Relaxed structures from a DFT study of a free-standing (001) film of 6 cation layers cut from monoclinic (P21/c) Hf0.5Zr0.5O2; Hf and Zr in alternate planes, with 3 H2O taken up on each face per 27 Å² cell

They can include metastable forms, forms that only their symmetry keeps from distorting, and reference structures, such as a clean host or a free molecule. Many lattices were held, and may come from another functional. Learned potentials proposed many of the starting structures, and made any amorphous part.

A film (12 H, 6 Hf, 30 O and 6 Zr atoms), relaxed in r2SCAN+rVV10:
54
Lattice="5.1087 0 0 0 5.2076 0 0 0 33.8" pbc="T T F"
O 0.004 0.331 7.011
H 4.923 4.613 7.227
H 3.149 0.789 7.401
H 1.59 0.62 7.558
H 4.92 0.774 7.894
O 2.416 0.913 8.028
H 3.262 3.141 8.692
O 3.903 3.783 9.024
O 4.646 1.195 9.362
H 0.603 5.155 9.591
O 1.22 4.432 9.888
Hf 3.063 0.233 10.179
Zr 0.065 2.759 10.56
O 1.875 1.802 10.783
O 3.617 3.986 11.588
O 4.103 1.285 11.835
O 0.804 3.417 12.517
Hf 2.549 2.401 12.775
Zr 4.776 4.985 13.208
O 1.414 0.839 13.444
O 3.18 3.86 14.186
O 3.682 1.345 14.406
O 0.388 4.381 15.139
Hf 2.138 0.218 15.38
Zr 4.344 2.815 15.809
O 0.981 1.76 16.065
O 2.758 3.946 16.786
O 3.26 1.254 17.002
O 5.067 3.425 17.752
Hf 1.709 2.388 17.987
Zr 3.917 4.988 18.415
O 0.553 0.843 18.676
O 2.336 3.867 19.383
O 2.837 1.351 19.602
O 4.636 4.386 20.37
Hf 1.281 0.219 20.587
Zr 3.508 2.803 21.021
O 0.137 1.772 21.292
O 1.916 3.913 21.956
O 2.4 1.21 22.202
O 4.181 3.397 23.03
Hf 0.881 2.444 23.226
Zr 2.983 4.968 23.631
O 4.844 0.804 23.917
H 0.342 0.076 24.217
O 1.396 4.008 24.438
O 2.13 1.463 24.761
H 2.766 2.099 25.112
O 3.628 4.31 25.82
H 1.129 4.439 25.911
H 4.458 4.599 26.284
H 2.896 4.449 26.445
H 1.129 0.613 26.551
O 0.951 4.898 26.789

A film (12 H, 6 Hf, 30 O and 6 Zr atoms), relaxed in r2SCAN+rVV10:
54
Lattice="5.1087 0 0 0 5.2076 0 0 0 34.2" pbc="T T F"
O 0 0.35 7.008
H 4.923 4.63 7.211
H 3.146 0.804 7.406
H 1.588 0.638 7.562
H 4.917 0.783 7.897
O 2.414 0.927 8.033
H 3.26 3.148 8.697
O 3.901 3.789 9.028
O 4.645 1.2 9.367
H 0.602 5.16 9.593
O 1.22 4.437 9.889
Hf 3.062 0.239 10.184
Zr 0.064 2.765 10.564
O 1.873 1.806 10.79
O 3.616 3.993 11.593
O 4.102 1.293 11.842
O 0.806 3.429 12.518
Hf 2.548 2.409 12.782
Zr 4.775 4.993 13.215
O 1.41 0.852 13.455
O 3.18 3.868 14.193
O 3.681 1.352 14.415
O 0.391 4.381 15.141
Hf 2.136 0.226 15.389
Zr 4.342 2.824 15.818
O 0.974 1.759 16.081
O 2.756 3.953 16.795
O 3.256 1.262 17.015
O 5.07 3.442 17.755
Hf 1.706 2.393 17.999
Zr 3.913 4.994 18.428
O 0.541 0.861 18.7
O 2.332 3.873 19.396
O 2.831 1.355 19.618
O 4.639 4.376 20.375
Hf 1.277 0.221 20.603
Zr 3.502 2.809 21.04
O 0.119 1.755 21.327
O 1.908 3.912 21.974
O 2.394 1.208 22.216
O 4.179 3.413 23.038
Hf 0.872 2.441 23.241
Zr 2.97 4.973 23.658
O 4.82 0.833 23.983
H 0.317 0.139 24.347
O 1.381 4.015 24.458
O 2.129 1.47 24.767
H 2.8 2.085 25.089
O 3.631 4.231 25.831
H 1.173 3.826 25.931
H 4.483 4.206 26.326
H 2.904 4.252 26.479
O 1.01 3.833 26.94
H 1.004 2.904 27.192

A film (12 H, 6 Hf, 30 O and 6 Zr atoms), relaxed in r2SCAN+rVV10:
54
Lattice="5.1087 0 0 0 5.2076 0 0 0 34.4" pbc="T T F"
H 0.436 4.101 6.991
O 0.194 4.849 7.545
H 3.132 0.799 8.119
H 1.581 0.478 8.241
H 4.816 4.438 8.31
O 2.347 0.942 8.665
H 3.248 3.152 9.299
O 3.888 3.816 9.589
O 4.609 1.216 9.96
H 0.591 5.177 10.186
O 1.201 4.449 10.492
Hf 3.061 0.255 10.803
Zr 0.06 2.749 11.155
O 1.87 1.815 11.397
O 3.616 3.981 12.181
O 4.097 1.288 12.454
O 0.799 3.419 13.129
Hf 2.545 2.41 13.391
Zr 4.778 4.986 13.816
O 1.413 0.844 14.055
O 3.181 3.868 14.793
O 3.68 1.352 15.021
O 0.389 4.384 15.748
Hf 2.138 0.224 15.993
Zr 4.345 2.82 16.42
O 0.98 1.763 16.679
O 2.759 3.95 17.396
O 3.26 1.259 17.617
O 5.069 3.432 18.363
Hf 1.71 2.392 18.6
Zr 3.918 4.993 19.029
O 0.552 0.85 19.292
O 2.337 3.871 19.997
O 2.838 1.355 20.217
O 4.638 4.389 20.984
Hf 1.282 0.223 21.202
Zr 3.509 2.807 21.636
O 0.137 1.774 21.909
O 1.918 3.916 22.57
O 2.402 1.213 22.817
O 4.183 3.4 23.645
Hf 0.883 2.447 23.842
Zr 2.985 4.97 24.247
O 4.845 0.808 24.534
H 0.343 0.079 24.834
O 1.398 4.01 25.053
O 2.132 1.465 25.376
H 2.767 2.101 25.728
O 3.629 4.308 26.437
H 1.132 4.438 26.527
H 4.459 4.594 26.902
H 2.897 4.446 27.062
H 1.13 0.607 27.179
O 0.955 4.89 27.409

A film (12 H, 6 Hf, 30 O and 6 Zr atoms), relaxed in r2SCAN+rVV10:
54
Lattice="5.1087 0 0 0 5.2076 0 0 0 34.3" pbc="T T F"
O 0.014 0.339 6.993
H 4.931 4.622 7.21
H 3.157 0.797 7.382
H 1.598 0.628 7.539
H 4.93 0.784 7.875
O 2.425 0.922 8.009
H 3.271 3.154 8.675
O 3.911 3.796 9.006
O 4.655 1.209 9.342
H 0.61 5.171 9.578
O 1.226 4.448 9.876
Hf 3.071 0.247 10.161
Zr 0.073 2.771 10.542
O 1.885 1.82 10.763
O 3.625 4.001 11.57
O 4.111 1.299 11.815
O 0.809 3.427 12.504
Hf 2.558 2.418 12.756
Zr 4.785 5.003 13.189
O 1.426 0.85 13.42
O 3.19 3.878 14.168
O 3.693 1.364 14.384
O 0.394 4.406 15.125
Hf 2.148 0.236 15.359
Zr 4.354 2.834 15.788
O 0.997 1.787 16.036
O 2.77 3.967 16.766
O 3.273 1.274 16.977
O 5.073 3.434 17.738
Hf 1.721 2.406 17.963
Zr 3.933 5.013 18.389
O 0.577 0.847 18.639
O 2.35 3.885 19.361
O 2.853 1.372 19.576
O 4.645 4.422 20.352
Hf 1.301 0.229 20.565
Zr 3.512 2.835 20.99
O 0.167 1.807 21.241
O 1.951 3.955 21.945
O 2.433 1.249 22.173
O 4.218 3.419 22.99
Hf 0.865 2.377 23.191
Zr 3.137 5.043 23.565
O 4.87 0.819 23.828
H 0.723 4.726 24.335
O 1.401 4.011 24.481
O 2.168 1.482 24.762
H 2.819 2.123 25.076
O 3.688 4.362 25.76
H 1.159 0.933 26.026
H 4.428 4.881 26.174
H 2.881 4.521 26.268
O 0.666 0.56 26.805
H 0.4 1.336 27.307

A film (12 H, 6 Hf, 30 O and 6 Zr atoms), relaxed in r2SCAN+rVV10:
54
Lattice="5.1087 0 0 0 5.2076 0 0 0 34" pbc="T T F"
O 0.011 0.329 6.993
H 4.929 4.612 7.212
H 3.155 0.791 7.383
H 1.598 0.62 7.54
H 4.928 0.775 7.875
O 2.423 0.916 8.01
H 3.268 3.146 8.676
O 3.909 3.788 9.008
O 4.653 1.2 9.345
H 0.609 5.161 9.576
O 1.226 4.438 9.871
Hf 3.069 0.239 10.162
Zr 0.072 2.764 10.543
O 1.882 1.809 10.767
O 3.624 3.994 11.572
O 4.11 1.293 11.819
O 0.811 3.426 12.5
Hf 2.557 2.411 12.759
Zr 4.784 4.995 13.192
O 1.42 0.85 13.43
O 3.188 3.871 14.171
O 3.69 1.356 14.391
O 0.397 4.389 15.122
Hf 2.145 0.23 15.366
Zr 4.351 2.828 15.794
O 0.986 1.769 16.052
O 2.765 3.959 16.774
O 3.266 1.269 16.988
O 5.076 3.442 17.734
Hf 1.715 2.398 17.973
Zr 3.925 5.004 18.401
O 0.558 0.857 18.663
O 2.34 3.88 19.376
O 2.841 1.364 19.591
O 4.649 4.391 20.345
Hf 1.291 0.223 20.576
Zr 3.5 2.834 21.013
O 0.132 1.766 21.282
O 1.923 3.945 21.969
O 2.418 1.243 22.187
O 4.21 3.447 22.983
Hf 0.852 2.377 23.199
Zr 3.086 5.039 23.599
O 4.795 0.853 23.906
H 0.648 4.742 24.402
O 1.313 4.011 24.514
O 2.154 1.488 24.696
H 4.684 1.432 25.509
H 1.715 1.428 25.553
O 3.52 4.264 25.814
H 2.61 3.911 25.864
H 4.1 3.484 25.991
O 4.849 1.89 26.377
H 4.361 1.351 27.007

A film (12 H, 6 Hf, 30 O and 6 Zr atoms), relaxed in r2SCAN+rVV10:
54
Lattice="5.1087 0 0 0 5.2076 0 0 0 33.4" pbc="T T F"
H 1.735 5.118 6.977
H 1.414 1.95 7.417
O 2.179 0.608 7.467
H 4.235 1.334 7.54
H 4.08 3.907 7.469
O 1.121 2.913 7.592
H 1.997 3.279 7.835
O 3.702 3.729 8.337
O 4.493 1.154 8.451
H 0.473 0.013 8.953
Hf 2.884 0.208 9.454
O 0.941 4.658 9.616
Zr 0.025 2.768 9.755
O 1.838 1.892 9.999
O 3.526 3.947 10.805
O 4.073 1.256 10.934
O 0.686 3.265 11.822
Hf 2.518 2.394 11.977
Zr 4.778 4.967 12.355
O 1.456 0.725 12.551
O 3.174 3.84 13.373
O 3.689 1.328 13.533
O 0.357 4.423 14.333
Hf 2.147 0.186 14.532
Zr 4.362 2.795 14.951
O 1.028 1.791 15.161
O 2.772 3.932 15.945
O 3.282 1.234 16.131
O 5.069 3.373 16.912
Hf 1.732 2.372 17.12
Zr 3.944 4.974 17.547
O 0.6 0.791 17.775
O 2.358 3.843 18.525
O 2.865 1.334 18.728
O 4.65 4.397 19.513
Hf 1.313 0.193 19.717
Zr 3.522 2.799 20.143
O 0.185 1.782 20.383
O 1.962 3.925 21.103
O 2.445 1.218 21.323
O 4.228 3.384 22.144
Hf 0.878 2.349 22.341
Zr 3.15 5.012 22.716
O 4.884 0.786 22.97
H 0.737 4.695 23.491
O 1.413 3.98 23.638
O 2.18 1.454 23.911
H 2.831 2.095 24.223
O 3.702 4.343 24.912
H 1.153 0.932 25.176
H 4.432 4.879 25.326
H 2.89 4.494 25.413
O 0.642 0.582 25.954
H 0.359 1.373 26.423
